Tetragonal Pd2AgZn from first principles

Pd2AgZn was built from Au2AgZn (P4/mmm; itself a constructed crystal) by replacing Au by Pd.

Method
Structure relaxed by r2SCAN in our DFT code. Relaxed separately: the hybrid HSE06 (our DFT code).

Computing times, on virtual CPUs of a shared AMD EPYC server
Method | k-points | One run
r2SCAN (our DFT code) | 12×12×5 | 37 s on 1 CPU
rMS-RPBEl (VASP) | 12×12×5 | not given
r2SCAN+D3(BJ)-ATM (our DFT code) | 12×12×5 | 16 s on 1 CPU
HSE06 (our DFT code) | 10×10×4 | 48 s on 2 CPUs
One run is the wall time to compute the 4-atom cell from scratch, at fixed geometry with those k-points, plus any analysis of its bands, orbitals and charges, which differs between methods.

The plasma energy is the unscreened one, from the bands' slopes on the Fermi surface, which was sampled on a fine grid of its own, and not on the k-mesh. It is not the plasmon's energy, which is shifted by transitions between bands. Among metals that have been measured, Drude fits to optical data mostly come within 10% of such values for simple and noble metals. They are up to about 40% lower for transition metals and their compounds, and lower still for strongly correlated ones. The mean over directions is a root mean square. The resistivity is only the part that phonons cause in a perfect, ordered crystal, by the Boltzmann equation with harmonic phonons and no thermal expansion. In tests, half of 74 compounds measured 1.1 to 2 times r2SCAN's value, or 1.2 to 2.1 times PBEsol's, in part from their defects. A quarter measured more, carbides often several times as much, and a few about a third less than was computed. The mean over directions is the inverse of the mean conductivity, and is near a polycrystal's value. HSE06 tends to make a metal's bands too wide and its moments too large, so a GGA is often nearer to measurement.

Structure
The crystal is tetragonal (P4/mmm). Its primitive cell in JSON:
{"lattice_angstrom": [[2.9516, 0.0, 0.0], [0.0, 2.9516, 0.0], [0.0, 0.0, 6.8822]], "species": ["Zn", "Ag", "Pd", "Pd"], "fractional": [[0.0, 0.0, 0.5], [0.0, 0.0, 0.0], [0.5, 0.5, 0.2777], [0.5, 0.5, 0.7223]]}

Properties
Property | Method and value
Formation energy (eV/atom) | r2SCAN gives −0.387, HSE06 gives −0.490
Volume per atom (Å³) | r2SCAN gives 14.99, HSE06 gives 15.22
Resistivity from phonons at 300 K (mean over directions), in μΩ cm | r2SCAN gives 2.77
Drude plasma energy (mean over directions), in eV | r2SCAN gives 6.58

It has no band gap in r2SCAN. It has none in HSE06 either. Local-orbital BLYP in the program SIESTA disagrees on the volume per atom, giving 16.48 Å³.

Stability
At 0 K, r2SCAN finds no imaginary vibration in a supercell of 128 atoms.